Relaxed crystal structures

Ti6Bi2P (P-62m), relaxed in r2SCAN:
{"group": "P-62m", "cell": {"a": 7.226, "c": 3.621}, "sites": [["Ti", "3f", 0.232, 0, 0], ["Ti", "3g", 0.6388, 0, 0.5], ["Bi", "2c", "1/3", "2/3", 0], ["P", "1b", 0, 0, 0.5]]}

Ho6CoBi2 (P-62m), relaxed in r2SCAN:
{"group": "P-62m", "cell": {"a": 8.279, "c": 4.115}, "sites": [["Ho", "3f", 0.3935, 0, 0], ["Ho", "3g", 0.7657, 0, 0.5], ["Co", "1a", 0, 0, 0], ["Bi", "2d", "1/3", "2/3", 0.5]]}

Ti6Ga2P (P-62m), relaxed in r2SCAN:
{"group": "P-62m", "cell": {"a": 6.937, "c": 3.429}, "sites": [["Ti", "3f", 0.2531, 0, 0], ["Ti", "3g", 0.6091, 0, 0.5], ["Ga", "2c", "1/3", "2/3", 0], ["P", "1b", 0, 0, 0.5]]}

Er6MnTe2 (P-62m), relaxed in r2SCAN:
{"group": "P-62m", "cell": {"a": 8.159, "c": 4.126}, "sites": [["Er", "3f", 0.3941, 0, 0], ["Er", "3g", 0.7609, 0, 0.5], ["Mn", "1a", 0, 0, 0], ["Te", "2d", "1/3", "2/3", 0.5]]}

Ho6CoPb2 (P-62m), relaxed in r2SCAN:
{"group": "P-62m", "cell": {"a": 8.503, "c": 3.865}, "sites": [["Ho", "3f", 0.3952, 0, 0], ["Ho", "3g", 0.7662, 0, 0.5], ["Co", "1a", 0, 0, 0], ["Pb", "2d", "1/3", "2/3", 0.5]]}
